Relaxed surfaces of HgTl2O (R3m)

Miller indices refer to the conventional cell with roughly a = 3.6 Å, c = 28.1 Å. A slab's termination, or an adsorbate's site, needn't be the most stable one. Unless it was free, the lattice is the bulk crystal's, which may come from another functional.

A (0001) slab (2 Hg, 2 O and 4 Tl atoms), relaxed in r2SCAN+rVV10 with the first 3 atoms held:
8
Lattice="3.5066 0 0 -1.7533 3.0368 0 0 0 29.242" pbc="T T F"
Hg 1.753 1.012 13.155
Tl 0 2.025 16.087
O 0 0 17.597
Tl 0 0 7.161
O 1.753 1.012 8.673
Tl 0 2.025 10.184
Tl 1.753 1.012 19.111
Hg 0 0 22.098

A (0 1 -1 11) slab (7 Hg, 7 O and 14 Tl atoms), relaxed in r2SCAN+rVV10 with the first 10 atoms held:
28
Lattice="3.5066 0 0 1.7533 14.2466 0 0 0 26.8717" pbc="T T F"
Hg 1.753 11.875 11.223
O 1.753 4.355 11.538
Tl 3.507 6.095 12.094
Tl 1.753 0.248 12.883
Hg 3.507 9.501 13.117
O 3.507 1.982 13.432
Tl 1.753 3.721 13.989
Tl 1.753 12.121 14.777
Hg 1.753 7.128 15.012
O 3.507 13.855 15.326
Tl 3.507 7.595 7.266
Hg 3.507 2.041 7.594
O 1.753 9.224 8.082
Tl 3.507 10.927 8.094
Tl 1.753 5.053 9.072
Hg 3.507 14.168 9.365
O 3.507 6.729 9.69
Tl 1.753 8.461 10.339
Tl 3.507 2.649 10.998
Tl 3.507 1.31 15.879
Tl 3.507 9.723 16.525
Hg 3.507 4.935 16.832
O 1.753 11.467 17.171
Tl 3.507 13.151 17.793
Hg 1.753 2.797 18.589
Tl 1.753 7.244 18.834
O 3.507 8.942 18.776
Tl 1.753 10.586 19.582

A (01-18) slab (7 Hg, 7 O and 14 Tl atoms), relaxed in r2SCAN+rVV10 with the first 12 atoms held:
28
Lattice="3.5066 0 0 0 12.0232 0 0 0 28.8859" pbc="T T F"
Tl 0 4.641 11.689
O 1.753 6.439 11.958
Tl 0 8.244 12.234
Hg 0 11.77 12.707
Tl 1.753 2.595 13.934
O 0 4.393 14.203
Tl 1.753 6.199 14.479
Hg 1.753 9.724 14.952
Tl 0 0.55 16.179
O 1.753 2.348 16.448
Tl 0 4.154 16.723
Hg 0 7.679 17.197
Tl 0 8.878 7.196
Tl 0 0.274 7.442
O 1.753 10.621 7.732
Hg 0 3.717 8.363
Tl 1.753 6.708 9.433
O 0 8.468 9.714
Tl 1.753 10.251 10.086
Hg 1.753 1.641 10.355
Tl 1.753 10.496 18.331
O 0 0.295 18.684
Tl 1.753 2.043 18.969
Hg 1.753 5.857 19.343
O 1.753 10.133 20.687
Tl 0 8.469 21.016
Tl 0 11.898 21.207
Hg 0 3.989 21.358

A (1 0 -1 13) slab (7 Hg, 7 O and 14 Tl atoms), relaxed in r2SCAN+rVV10 with the first 12 atoms held:
28
Lattice="3.5066 0 0 -1.7533 15.8792 0 0 0 28.2419" pbc="T T F"
Hg 1.753 15.876 12.141
Tl 1.753 10.883 12.299
O 1.753 8.355 12.425
Tl 1.753 5.832 12.544
Hg 1.753 2.513 13.841
Tl 0 13.4 13.998
O 0 10.872 14.125
Tl 0 8.349 14.244
Hg 0 5.03 15.54
Tl 0 0.037 15.698
O 1.753 13.388 15.825
Tl 1.753 10.865 15.943
Tl -0.001 2.38 7.743
Tl 1.753 5.717 8.913
Hg 1.764 11.269 8.887
O 1.752 3.284 9.133
Hg 0.007 13.642 10.421
Tl 0.001 8.327 10.577
O 0 5.803 10.769
Tl -0.001 3.244 10.961
Tl 1.753 2.518 17.31
O 0 15.852 17.48
Hg 0.003 8.262 17.643
Tl 0 13.392 17.665
Hg 1.756 5.721 18.265
O 0 2.44 19.104
Tl 0 0.063 19.368
Tl 1.753 3.421 20.504

A (0 1 -1 11) slab (7 Hg, 7 O and 14 Tl atoms), relaxed in r2SCAN+rVV10 with the first 12 atoms held:
28
Lattice="3.5066 0 0 1.7533 14.2466 0 0 0 28.5319" pbc="T T F"
Tl 3.507 3.716 11.86
Tl 3.507 12.116 12.649
Hg 3.507 7.122 12.883
O 1.753 13.849 13.198
Tl 1.753 1.342 13.755
Tl 1.753 9.742 14.543
Hg 1.753 4.749 14.777
O 3.507 11.476 15.092
Tl 1.753 13.215 15.649
Tl 3.507 7.369 16.438
Hg 3.507 2.375 16.672
O 1.753 9.102 16.987
Hg 1.753 13.795 7.427
Tl 1.753 2.758 8.817
Hg 3.507 11.603 9.16
O 3.507 4.418 9.582
Tl 1.753 6.122 9.636
Tl 3.507 0.28 10.76
Hg 1.753 9.436 10.957
O 1.753 1.961 11.304
Tl 3.507 10.812 17.558
Tl 1.753 4.979 18.179
Hg 1.753 0.111 18.459
O 3.507 6.709 18.835
Tl 1.753 8.389 19.447
Tl 3.507 2.503 20.435
O 1.753 4.201 20.428
Tl 3.507 5.831 21.246

A (01-18) slab (7 Hg, 7 O and 14 Tl atoms), relaxed in r2SCAN+rVV10 with the first 12 atoms held:
28
Lattice="3.5066 0 0 0 12.0232 0 0 0 29.6392" pbc="T T F"
Hg 0 7.928 11.689
Tl 1.753 10.777 12.916
O 0 0.552 13.185
Tl 1.753 2.357 13.461
Hg 1.753 5.882 13.934
Tl 0 8.732 15.161
O 1.753 10.53 15.43
Tl 0 0.312 15.705
Hg 0 3.837 16.179
Tl 1.753 6.686 17.405
O 0 8.484 17.674
Tl 1.753 10.29 17.95
Hg 0 11.725 7.457
Tl 1.753 3.036 8.412
Tl 1.753 6.464 8.712
O 0 4.788 8.967
Hg 1.753 9.885 9.51
Tl 0 0.847 10.676
O 1.753 2.596 10.927
Tl 0 4.394 11.315
Hg 1.753 1.925 18.473
Tl 0 4.677 19.538
O 1.753 6.469 19.929
Tl 0 8.227 20.22
Hg 0 11.918 20.498
O 0 4.239 21.871
Tl 1.753 2.564 22.138
Tl 1.753 5.984 22.431

A (1 0 -1 13) slab (7 Hg, 7 O and 14 Tl atoms), relaxed in r2SCAN+rVV10 with the first 16 atoms held:
28
Lattice="3.5066 0 0 -1.7533 15.8792 0 0 0 29.5387" pbc="T T F"
Hg 1.753 15.876 12.141
Tl 1.753 10.883 12.299
O 1.753 8.355 12.425
Tl 1.753 5.832 12.544
Hg 1.753 2.513 13.841
Tl 0 13.4 13.998
O 0 10.872 14.125
Tl 0 8.349 14.244
Hg 0 5.03 15.54
Tl 0 0.037 15.698
O 1.753 13.388 15.825
Tl 1.753 10.865 15.943
Hg 1.753 7.546 17.24
Tl 1.753 2.554 17.397
O 1.753 0.026 17.524
Tl 0 13.382 17.643
Tl 0 2.539 7.661
Tl 1.753 5.775 8.907
O 1.753 3.339 9.107
Tl 0 8.338 10.592
O 0 5.833 10.751
Tl 0 3.268 10.929
Hg 0 9.949 18.954
O 0 2.368 19.226
Tl 1.753 15.846 19.317
Hg 1.753 12.351 20.621
Tl 1.753 2.859 20.823
Hg 0 14.839 22.083

A (0001) slab (3 Hg, 3 O and 6 Tl atoms), relaxed in r2SCAN+rVV10 with the first 4 atoms held:
12
Lattice="3.5066 0 0 -1.7533 3.0368 0 0 0 38.129" pbc="T T F"
Tl 0 2.025 16.087
O 0 0 17.597
Tl 1.753 1.012 19.117
Hg 0 0 22.042
Tl 0 0 7.14
O 1.753 1.012 8.653
Tl 0 2.025 10.167
Hg 1.753 1.012 13.139
Tl 1.753 1.012 24.992
O 0 2.025 26.494
Tl 0 0 28.011
Hg 0 2.025 31
